Relaxed structures: Pm-3m BaZrO3(100) on P4/nmm ThOSe(001)

1 cell of BaZrO3(100) on 1 of ThOSe(001), with [001] along [100]; the film is strained by −3.9% and −3.9% in the plane and +2.3% along its normal. The learned potential PET-MAD placed the film on the substrate, for up to three pairs of terminations. DFT then relaxed up to 6 Å on each side of the interface, with the rest of the substrate held and the rest of the film rigid, and the same atoms of each slab alone.

The interface (5 Ba, 23 O, 8 Se, 8 Th and 5 Zr atoms), relaxed in r2SCAN+rVV10:
49
Lattice="4.0301 0 0 0 4.0301 0 0 0 61.44" pbc="T T F"
Se 2.012 0.003 6.561
Th 0 2.014 7.845
O 2.018 2.016 9.14
O 0.004 4.029 9.139
Th 2.015 0.001 10.462
Se 0 2.015 11.669
Se 2.015 0 13.612
Th 0 2.015 14.835
O 0 0 16.161
O 2.015 2.015 16.161
Th 2.015 0 17.488
Se 0 2.015 18.711
Se 2.015 0 20.653
Th 0 2.015 21.877
O 0 0 23.203
O 2.015 2.015 23.203
Th 2.015 0 24.529
Se 0 2.015 25.753
Se 2.015 0 27.695
Th 0 2.015 28.915
O 0 0.001 30.235
O 2.015 2.015 30.23
Th 2.015 4.028 31.554
Se 0 2.016 32.785
O 2.013 2.197 35.486
Zr 4.029 2.177 35.769
O 4.028 0.164 35.952
Ba 2.014 0.161 37.813
O 4.029 2.176 37.839
O 2.014 2.177 39.946
O 4.028 0.161 40.039
Zr 4.029 2.176 39.995
Ba 2.013 0.161 42.131
O 4.029 2.176 42.131
O 4.029 0.161 44.277
O 2.013 2.176 44.277
Zr 4.029 2.176 44.277
Ba 2.013 0.161 46.423
O 4.029 2.176 46.423
O 4.029 0.161 48.569
O 2.013 2.176 48.569
Zr 4.029 2.176 48.569
Ba 2.013 0.16 50.69
O 4.029 2.175 50.705
O 4.016 0.157 52.868
O 2.009 2.164 52.872
Zr 4.026 2.174 52.888
Ba 2.015 0.161 54.898
O 4.023 2.172 54.979

The strained slab of Pm-3m BaZrO3(100) alone (5 Ba, 15 O and 5 Zr atoms), relaxed in r2SCAN+rVV10:
25
Lattice="4.0301 0 0 0 4.0301 0 0 0 33.6" pbc="T T F"
O 2.016 2.183 7.032
Zr 0.001 2.183 7.323
O 0.001 0.168 7.502
Ba 2.016 0.168 9.344
O 0.001 2.183 9.375
Zr 0.001 2.184 11.537
O 2.016 2.183 11.487
O 0.001 0.168 11.582
Ba 2.015 0.169 13.669
O 0 2.184 13.669
O 0 0.169 15.815
Zr 0 2.184 15.815
O 2.015 2.184 15.815
Ba 2.015 0.169 17.961
O 0 2.184 17.961
O 0 0.169 20.108
Zr 0 2.184 20.108
O 2.015 2.184 20.108
Ba 2.014 0.168 22.228
O 0 2.184 22.243
O 4.017 0.165 24.407
O 2.01 2.172 24.41
Zr 4.027 2.182 24.426
Ba 2.017 0.169 26.436
O 4.024 2.18 26.517

The interface (5 Ba, 23 O, 8 Se, 8 Th and 5 Zr atoms), relaxed in r2SCAN+rVV10:
49
Lattice="4.0301 0 0 0 4.0301 0 0 0 64" pbc="T T F"
Se 2.012 0.003 7.667
Th 0 2.014 8.951
O 2.018 2.016 10.246
O 0.004 4.029 10.245
Th 2.015 0.001 11.568
Se 0 2.015 12.776
Se 2.015 0 14.718
Th 0 2.015 15.941
O 0 0 17.267
O 2.015 2.015 17.267
Th 2.015 0 18.594
Se 0 2.015 19.817
Se 2.015 0 21.759
Th 0 2.015 22.983
O 0 0 24.309
O 2.015 2.015 24.309
Th 2.015 0 25.635
Se 0 2.015 26.859
Se 2.015 0 28.801
Th 4.029 2.023 30.011
O 4.029 0.012 31.335
O 2.014 2.026 31.335
Th 2.014 0.014 32.647
Se 4.029 2.03 33.905
O 1.995 0.361 37.119
Ba 4.009 2.405 37.226
Zr 1.994 0.382 39.219
O 4.009 0.386 39.259
O 1.993 2.396 39.258
O 1.994 0.382 41.404
Ba 4.009 2.398 41.408
Zr 1.994 0.384 43.541
O 4.009 0.384 43.541
O 1.994 2.399 43.541
O 1.994 0.384 45.688
Ba 4.009 2.399 45.688
Zr 1.994 0.384 47.834
O 4.009 0.384 47.834
O 1.994 2.399 47.834
O 1.994 0.384 49.98
Ba 4.009 2.399 49.98
Zr 1.994 0.384 52.11
O 4.011 0.385 52.117
O 2.004 2.399 52.114
O 1.996 0.382 54.267
Ba 4.008 2.398 54.316
Zr 1.993 0.382 56.304
O 2.002 2.396 56.346
O 4.012 0.378 56.369

The strained slab of Pm-3m BaZrO3(100) alone (5 Ba, 15 O and 5 Zr atoms), relaxed in r2SCAN+rVV10:
25
Lattice="4.0301 0 0 0 4.0301 0 0 0 33.6" pbc="T T F"
O 1.991 0.409 7.18
Ba 4.008 2.426 7.262
Zr 1.992 0.41 9.273
O 4.007 0.403 9.291
O 1.994 2.424 9.292
O 1.993 0.41 11.458
Ba 4.007 2.426 11.473
Zr 1.993 0.412 13.592
O 4.008 0.412 13.592
O 1.993 2.427 13.592
O 1.993 0.412 15.738
Ba 4.008 2.427 15.738
Zr 1.993 0.412 17.884
O 4.008 0.412 17.884
O 1.993 2.427 17.884
O 1.993 0.412 20.031
Ba 4.008 2.427 20.031
Zr 1.992 0.412 22.16
O 4.01 0.412 22.167
O 2.003 2.427 22.165
O 1.994 0.41 24.317
Ba 4.007 2.425 24.367
Zr 1.992 0.409 26.355
O 4.011 0.406 26.42
O 2.001 2.424 26.396
